Relaxed crystal structures

Cu2Fe2Mo3O12 (Pbcn), relaxed in r2SCAN+U:
{"group": "Pbcn", "cell": {"a": 12.947, "b": 9.49, "c": 9.449}, "sites": [["Cu", "8d", 0.1676, 0.2294, 0.2775], ["Fe", "8d", 0.3744, 0.2489, 0.4539], ["Mo", "4c", 0, 0.4627, 0.25], ["Mo", "8d", 0.3587, 0.4067, 0.1004], ["O", "8d", 0.1628, 0.0938, 0.1005], ["O", "8d", 0.0885, 0.3525, 0.1542], ["O", "8d", 0.2854, 0.3275, 0.9589], ["O", "8d", 0.4292, 0.0706, 0.3658], ["O", "8d", 0.4887, 0.3639, 0.0802], ["O", "8d", 0.3143, 0.3372, 0.2637]]}

CoFe7Mo12O48 (P1), relaxed in r2SCAN+U:
{"group": "P1", "cell": {"a": 12.774, "b": 9.144, "c": 9.349, "alpha": 89.94, "beta": 90.01, "gamma": 90.57}, "sites": [["Co", "1a", 0.3806, 0.2537, 0.4672], ["Fe", "1a", 0.1203, 0.2503, 0.9686], ["Fe", "1a", 0.6149, 0.2482, 0.0285], ["Fe", "1a", 0.8821, 0.2539, 0.5296], ["Fe", "1a", 0.6195, 0.7496, 0.5315], ["Fe", "1a", 0.878, 0.7525, 0.0321], ["Fe", "1a", 0.3802, 0.7521, 0.9691], ["Fe", "1a", 0.1198, 0.7495, 0.4691], ["Mo", "1a", 0.0071, 0.4723, 0.2503], ["Mo", "1a", 0.4863, 0.0287, 0.7462], ["Mo", "1a", -0.0091, 0.5299, 0.7505], ["Mo", "1a", 0.502, 0.9773, 0.25], ["Mo", "1a", 0.3571, 0.3953, 0.1256], ["Mo", "1a", 0.1473, 0.1139, 0.6125], ["Mo", "1a", 0.6422, 0.3938, 0.3817], ["Mo", "1a", 0.8518, 0.1064, 0.8766], ["Mo", "1a", 0.6401, 0.6103, 0.8835], ["Mo", "1a", 0.857, 0.8953, 0.3825], ["Mo", "1a", 0.354, 0.5958, 0.622], ["Mo", "1a", 0.1472, 0.894, 0.1196], ["O", "1a", 0.1713, 0.0781, 0.0755], ["O", "1a", 0.3338, 0.4094, 0.5827], ["O", "1a", 0.8858, 0.0848, 0.3936], ["O", "1a", 0.6059, 0.4231, 0.8995], ["O", "1a", 0.8282, 0.9222, 0.9201], ["O", "1a", 0.6647, 0.5805, 0.4171], ["O", "1a", 0.1191, 0.9242, 0.5992], ["O", "1a", 0.3901, 0.5828, 0.1067], ["O", "1a", 0.0613, 0.3281, 0.1514], ["O", "1a", 0.4307, 0.1629, 0.6361], ["O", "1a", 0.9254, 0.4007, 0.3861], ["O", "1a", 0.564, 0.1122, 0.8797], ["O", "1a", 0.9339, 0.6713, 0.8502], ["O", "1a", 0.5574, 0.8392, 0.3562], ["O", "1a", 0.0699, 0.6067, 0.6147], ["O", "1a", 0.421, 0.897, 0.1178], ["O", "1a", 0.2517, 0.3542, 0.0108], ["O", "1a", 0.2498, 0.1598, 0.4945], ["O", "1a", 0.7334, 0.2883, 0.4784], ["O", "1a", 0.7612, 0.2167, 0.9698], ["O", "1a", 0.7438, 0.65, 1.0015], ["O", "1a", 0.7539, 0.8506, 0.5001], ["O", "1a", 0.2646, 0.7046, 0.5249], ["O", "1a", 0.2321, 0.7804, 0.0209], ["O", "1a", 0.4251, 0.0928, 0.3566], ["O", "1a", 0.0705, 0.4247, 0.8638], ["O", "1a", 0.6049, 0.0794, 0.1707], ["O", "1a", 0.8913, 0.4157, 0.679], ["O", "1a", 0.5686, 0.9182, 0.6427], ["O", "1a", 0.9296, 0.5796, 0.1362], ["O", "1a", 0.3863, 0.9178, 0.822], ["O", "1a", 0.1082, 0.5835, 0.3223], ["O", "1a", 0.4639, 0.2862, 0.0774], ["O", "1a", 0.0349, 0.2152, 0.5675], ["O", "1a", 0.5138, 0.3455, 0.4331], ["O", "1a", 0.9808, 0.1538, 0.9254], ["O", "1a", 0.5324, 0.7213, 0.9264], ["O", "1a", 0.9683, 0.7921, 0.4267], ["O", "1a", 0.4818, 0.6476, 0.5743], ["O", "1a", 0.0167, 0.8505, 0.0759], ["O", "1a", 0.3256, 0.3533, 0.3051], ["O", "1a", 0.1791, 0.1603, 0.7902], ["O", "1a", 0.6581, 0.3698, 0.1956], ["O", "1a", 0.8383, 0.1234, 0.6892], ["O", "1a", 0.6771, 0.6516, 0.7064], ["O", "1a", 0.8208, 0.8484, 0.2067], ["O", "1a", 0.339, 0.6193, 0.8087], ["O", "1a", 0.1659, 0.874, 0.3061]]}

Fe7CrMo12O48 (R3), relaxed in r2SCAN+U:
{"group": "R3", "cell": {"a": 9.157, "c": 47.92}, "sites": [["Cr", "3a", 0, 0, 0.0707], ["Fe", "3a", 0, 0, 0.1782], ["Fe", "3a", 0, 0, 0.57], ["Fe", "3a", 0, 0, 0.6781], ["Fe", "3a", 0, 0, 0.4297], ["Fe", "3a", 0, 0, 0.322], ["Fe", "3a", 0, 0, 0.9298], ["Fe", "3a", 0, 0, 0.8215], ["Mo", "9b", -0.2806, -0.0012, 0.1251], ["Mo", "9b", -0.2817, -0.0002, 0.6252], ["Mo", "9b", 0.2839, 0.0044, 0.3747], ["Mo", "9b", 0.2819, 0.0018, 0.8743], ["O", "9b", -0.1676, 0.0137, 0.0945], ["O", "9b", -0.2001, -0.0676, 0.1527], ["O", "9b", -0.1718, -0.1727, 0.0468], ["O", "9b", -0.0699, 0.1371, 0.2004], ["O", "9b", -0.1695, 0.0153, 0.5945], ["O", "9b", -0.2003, -0.067, 0.6527], ["O", "9b", -0.172, -0.1784, 0.5459], ["O", "9b", -0.0637, 0.1419, 0.7003], ["O", "9b", 0.1686, -0.0162, 0.4052], ["O", "9b", 0.2016, 0.0707, 0.3472], ["O", "9b", 0.1734, 0.1783, 0.4536], ["O", "9b", 0.0706, -0.1356, 0.2995], ["O", "9b", 0.1702, -0.0131, 0.9051], ["O", "9b", 0.2005, 0.0685, 0.8468], ["O", "9b", 0.1719, 0.1799, 0.9536], ["O", "9b", 0.0701, -0.1369, 0.7991]]}

Fe7CrW12O48 (R3), relaxed in r2SCAN+U:
{"group": "R3", "cell": {"a": 9.219, "c": 48.081}, "sites": [["Cr", "3a", 0, 0, 0.0706], ["Fe", "3a", 0, 0, 0.1783], ["Fe", "3a", 0, 0, 0.5699], ["Fe", "3a", 0, 0, 0.6782], ["Fe", "3a", 0, 0, 0.4297], ["Fe", "3a", 0, 0, 0.3218], ["Fe", "3a", 0, 0, 0.9298], ["Fe", "3a", 0, 0, 0.8213], ["W", "9b", -0.2799, -0.0009, 0.125], ["W", "9b", -0.281, 0, 0.6252], ["W", "9b", 0.2833, 0.0042, 0.3746], ["W", "9b", 0.2812, 0.0014, 0.8743], ["O", "9b", -0.164, 0.0183, 0.0945], ["O", "9b", -0.1986, -0.0651, 0.1529], ["O", "9b", -0.1742, -0.1693, 0.047], ["O", "9b", -0.0659, 0.1388, 0.2004], ["O", "9b", -0.1661, 0.0191, 0.5945], ["O", "9b", -0.1987, -0.0644, 0.6529], ["O", "9b", -0.1743, -0.1751, 0.5462], ["O", "9b", -0.0596, 0.1438, 0.7003], ["O", "9b", 0.165, -0.0205, 0.4051], ["O", "9b", 0.2, 0.068, 0.3469], ["O", "9b", 0.1758, 0.1748, 0.4532], ["O", "9b", 0.0667, -0.1374, 0.2993], ["O", "9b", 0.1667, -0.0173, 0.905], ["O", "9b", 0.199, 0.0661, 0.8466], ["O", "9b", 0.1742, 0.1765, 0.9533], ["O", "9b", 0.066, -0.1388, 0.799]]}

TlFe7Mo12O48 (P1), relaxed in r2SCAN+U:
{"group": "P1", "cell": {"a": 12.894, "b": 9.254, "c": 9.451, "alpha": 90.19, "beta": 89.8, "gamma": 90.48}, "sites": [["Tl", "1a", 0.3744, 0.2548, 0.4679], ["Fe", "1a", 0.1195, 0.2494, 0.9642], ["Fe", "1a", 0.6201, 0.2495, 0.034], ["Fe", "1a", 0.8813, 0.2525, 0.5315], ["Fe", "1a", 0.6193, 0.7489, 0.5334], ["Fe", "1a", 0.878, 0.7524, 0.0333], ["Fe", "1a", 0.3818, 0.7575, 0.9688], ["Fe", "1a", 0.1109, 0.7498, 0.4697], ["Mo", "1a", 0.0074, 0.4766, 0.2495], ["Mo", "1a", 0.4972, 0.0291, 0.7588], ["Mo", "1a", -0.0089, 0.5261, 0.7477], ["Mo", "1a", 0.5148, 0.9683, 0.2489], ["Mo", "1a", 0.3555, 0.3932, 0.1035], ["Mo", "1a", 0.1321, 0.0977, 0.6241], ["Mo", "1a", 0.6532, 0.402, 0.3724], ["Mo", "1a", 0.8525, 0.1047, 0.8794], ["Mo", "1a", 0.6421, 0.6044, 0.8795], ["Mo", "1a", 0.8547, 0.8925, 0.3834], ["Mo", "1a", 0.3462, 0.6218, 0.6194], ["Mo", "1a", 0.1431, 0.9018, 0.1253], ["O", "1a", 0.16, 0.0869, 0.0884], ["O", "1a", 0.3151, 0.4393, 0.5864], ["O", "1a", 0.8885, 0.0771, 0.4042], ["O", "1a", 0.6169, 0.4168, 0.8983], ["O", "1a", 0.835, 0.9197, 0.9166], ["O", "1a", 0.6734, 0.5843, 0.4176], ["O", "1a", 0.0951, 0.914, 0.6081], ["O", "1a", 0.3826, 0.5801, 0.0881], ["O", "1a", 0.0661, 0.3496, 0.1364], ["O", "1a", 0.4439, 0.1748, 0.6664], ["O", "1a", 0.9347, 0.3859, 0.381], ["O", "1a", 0.5781, 0.0994, 0.8933], ["O", "1a", 0.9365, 0.6582, 0.8589], ["O", "1a", 0.5721, 0.8322, 0.351], ["O", "1a", 0.0686, 0.6085, 0.6158], ["O", "1a", 0.4426, 0.8882, 0.1113], ["O", "1a", 0.2581, 0.3416, -0.0172], ["O", "1a", 0.2326, 0.1313, 0.5027], ["O", "1a", 0.7391, 0.2915, 0.4695], ["O", "1a", 0.7651, 0.209, 0.9809], ["O", "1a", 0.7431, 0.6576, -0.0058], ["O", "1a", 0.7525, 0.8506, 0.5007], ["O", "1a", 0.259, 0.7307, 0.5234], ["O", "1a", 0.24, 0.8023, 0.0355], ["O", "1a", 0.4275, 0.0605, 0.3589], ["O", "1a", 0.0717, 0.4139, 0.8486], ["O", "1a", 0.61, 0.0908, 0.184], ["O", "1a", 0.8904, 0.4214, 0.671], ["O", "1a", 0.5704, 0.9192, 0.643], ["O", "1a", 0.9233, 0.5854, 0.1494], ["O", "1a", 0.395, 0.9245, 0.8312], ["O", "1a", 0.1055, 0.5867, 0.3255], ["O", "1a", 0.4689, 0.2909, 0.074], ["O", "1a", 0.0278, 0.2122, 0.5841], ["O", "1a", 0.5245, 0.3587, 0.4155], ["O", "1a", 0.9798, 0.1551, 0.9254], ["O", "1a", 0.5302, 0.7041, 0.9191], ["O", "1a", 0.9608, 0.7817, 0.4247], ["O", "1a", 0.4756, 0.6589, 0.5684], ["O", "1a", 0.019, 0.8453, 0.0699], ["O", "1a", 0.3104, 0.3575, 0.2759], ["O", "1a", 0.1727, 0.1379, 0.798], ["O", "1a", 0.6692, 0.381, 0.1875], ["O", "1a", 0.8338, 0.1318, 0.696], ["O", "1a", 0.674, 0.6461, 0.7023], ["O", "1a", 0.8218, 0.854, 0.2057], ["O", "1a", 0.3304, 0.6467, 0.8033], ["O", "1a", 0.1518, 0.8797, 0.3105]]}

Fe7CrMo12O48 (P1), relaxed in r2SCAN+U:
{"group": "P1", "cell": {"a": 12.821, "b": 9.189, "c": 9.382, "alpha": 89.97, "beta": 90.02, "gamma": 90.54}, "sites": [["Cr", "1a", 0.3796, 0.2533, 0.4668], ["Fe", "1a", 0.1197, 0.2503, 0.9675], ["Fe", "1a", 0.6162, 0.2491, 0.0301], ["Fe", "1a", 0.8815, 0.2539, 0.5307], ["Fe", "1a", 0.6197, 0.7502, 0.5327], ["Fe", "1a", 0.8781, 0.753, 0.0328], ["Fe", "1a", 0.3807, 0.7528, 0.9689], ["Fe", "1a", 0.1179, 0.7496, 0.4689], ["Mo", "1a", 0.007, 0.474, 0.2506], ["Mo", "1a", 0.4894, 0.0283, 0.749], ["Mo", "1a", -0.0092, 0.5292, 0.7497], ["Mo", "1a", 0.5052, 0.9754, 0.2494], ["Mo", "1a", 0.3564, 0.3952, 0.1201], ["Mo", "1a", 0.1435, 0.1105, 0.6159], ["Mo", "1a", 0.6446, 0.3962, 0.3794], ["Mo", "1a", 0.8519, 0.1059, 0.8777], ["Mo", "1a", 0.6412, 0.6089, 0.8828], ["Mo", "1a", 0.8566, 0.8953, 0.3823], ["Mo", "1a", 0.3528, 0.6026, 0.622], ["Mo", "1a", 0.1463, 0.8964, 0.1208], ["O", "1a", 0.1676, 0.0811, 0.0803], ["O", "1a", 0.3332, 0.4176, 0.5817], ["O", "1a", 0.8856, 0.0834, 0.3973], ["O", "1a", 0.6106, 0.4214, 0.8988], ["O", "1a", 0.8308, 0.9213, 0.9182], ["O", "1a", 0.6649, 0.5816, 0.4176], ["O", "1a", 0.1146, 0.9223, 0.5998], ["O", "1a", 0.3865, 0.5829, 0.1036], ["O", "1a", 0.0621, 0.3352, 0.1469], ["O", "1a", 0.4335, 0.163, 0.6407], ["O", "1a", 0.9283, 0.3964, 0.3854], ["O", "1a", 0.5661, 0.1107, 0.8831], ["O", "1a", 0.9346, 0.6669, 0.8538], ["O", "1a", 0.561, 0.8391, 0.3561], ["O", "1a", 0.0684, 0.6088, 0.6149], ["O", "1a", 0.4269, 0.8945, 0.1159], ["O", "1a", 0.2532, 0.3507, 0.004], ["O", "1a", 0.246, 0.1573, 0.4995], ["O", "1a", 0.7348, 0.2906, 0.4765], ["O", "1a", 0.7618, 0.2131, 0.9735], ["O", "1a", 0.7438, 0.6531, 0.0003], ["O", "1a", 0.7543, 0.8491, 0.4994], ["O", "1a", 0.263, 0.7095, 0.5251], ["O", "1a", 0.2342, 0.7881, 0.0226], ["O", "1a", 0.4253, 0.0863, 0.3554], ["O", "1a", 0.0713, 0.4216, 0.8585], ["O", "1a", 0.606, 0.083, 0.1737], ["O", "1a", 0.8909, 0.4178, 0.6769], ["O", "1a", 0.5714, 0.9194, 0.644], ["O", "1a", 0.9273, 0.5823, 0.1415], ["O", "1a", 0.3895, 0.9176, 0.823], ["O", "1a", 0.1074, 0.5842, 0.3237], ["O", "1a", 0.4657, 0.2902, 0.0753], ["O", "1a", 0.0327, 0.214, 0.5727], ["O", "1a", 0.5165, 0.3464, 0.4285], ["O", "1a", 0.9801, 0.1548, 0.9261], ["O", "1a", 0.5317, 0.7149, 0.9254], ["O", "1a", 0.9671, 0.7913, 0.4248], ["O", "1a", 0.4806, 0.6535, 0.5745], ["O", "1a", 0.0174, 0.849, 0.0745], ["O", "1a", 0.3232, 0.3521, 0.2977], ["O", "1a", 0.1769, 0.1535, 0.7933], ["O", "1a", 0.6608, 0.3732, 0.1938], ["O", "1a", 0.8367, 0.1268, 0.6915], ["O", "1a", 0.6767, 0.6511, 0.7059], ["O", "1a", 0.8213, 0.8518, 0.2057], ["O", "1a", 0.3369, 0.6244, 0.8081], ["O", "1a", 0.1636, 0.8743, 0.3065]]}
